Relaxed crystal structures

SrIrGe2 (Cmcm), relaxed in r2SCAN:
{"group": "Cmcm", "cell": {"a": 4.542, "b": 17.436, "c": 4.3}, "sites": [["Sr", "4c", 0, 0.1064, 0.25], ["Ir", "4c", 0, 0.3187, 0.25], ["Ge", "4c", 0, 0.4577, 0.25], ["Ge", "4c", 0, 0.7521, 0.25]]}

CaIrGe2 (Cmcm), relaxed in r2SCAN:
{"group": "Cmcm", "cell": {"a": 4.416, "b": 17.577, "c": 4.127}, "sites": [["Ca", "4c", 0, 0.1078, 0.25], ["Ir", "4c", 0, 0.322, 0.25], ["Ge", "4c", 0, 0.4587, 0.25], ["Ge", "4c", 0, 0.7541, 0.25]]}

ThIrSi2 (Cmcm), relaxed in r2SCAN:
{"group": "Cmcm", "cell": {"a": 4.24, "b": 16.779, "c": 4.225}, "sites": [["Th", "4c", 0, 0.106, 0.25], ["Ir", "4c", 0, 0.3223, 0.25], ["Si", "4c", 0, 0.4636, 0.25], ["Si", "4c", 0, 0.7505, 0.25]]}

SrIrSn2 (Cmcm), relaxed in r2SCAN:
{"group": "Cmcm", "cell": {"a": 4.369, "b": 11.647, "c": 7.658}, "sites": [["Sr", "4c", 0, 0.4401, 0.25], ["Ir", "4c", 0, 0.7151, 0.25], ["Sn", "8f", 0, 0.156, 0.0501]]}

RbIrSn2 (Cmcm), relaxed in r2SCAN:
{"group": "Cmcm", "cell": {"a": 4.37, "b": 13.966, "c": 7.541}, "sites": [["Rb", "4c", 0, 0.4598, 0.25], ["Ir", "4c", 0, 0.7159, 0.25], ["Sn", "8f", 0, 0.1754, 0.0463]]}

LaIrSb2 (P4/nmm), relaxed in r2SCAN:
{"group": "P4/nmm", "origin": 2, "cell": {"a": 4.344, "c": 10.618}, "sites": [["La", "2c", 0.25, 0.25, 0.2464], ["Ir", "2b", 0.75, 0.25, 0.5], ["Sb", "2a", 0.75, 0.25, 0], ["Sb", "2c", 0.25, 0.25, 0.6444]]}

Li2IrPd (P-6m2), relaxed in r2SCAN:
{"group": "P-6m2", "cell": {"a": 2.694, "c": 8.502}, "sites": [["Ir", "1a", 0, 0, 0], ["Pd", "1b", 0, 0, 0.5], ["Li", "2h", "1/3", "2/3", 0.2495]]}

Li2IrPd (R-3m), relaxed in r2SCAN:
{"group": "R-3m", "cell": {"a": 2.693, "c": 25.53}, "sites": [["Ir", "3a", 0, 0, 0], ["Pd", "3b", 0, 0, 0.5], ["Li", "6c", 0, 0, 0.2502]]}

Li2IrPd (R-3m), relaxed in r2SCAN:
{"group": "R-3m", "cell": {"a": 2.69, "c": 51.212}, "sites": [["Li", "3a", 0, 0, 0], ["Li", "3b", 0, 0, 0.5], ["Li", "6c", 0, 0, 0.2494], ["Ir", "6c", 0, 0, 0.3758], ["Pd", "6c", 0, 0, 0.1259]]}

Li2IrPd (Pmm2), relaxed in r2SCAN:
{"group": "Pmm2", "cell": {"a": 2.604, "b": 4.277, "c": 4.809}, "sites": [["Ir", "1a", 0, 0, 0], ["Pd", "1c", 0.5, 0, 0.5], ["Li", "1b", 0, 0.5, 0.304], ["Li", "1d", 0.5, 0.5, 0.8177]]}
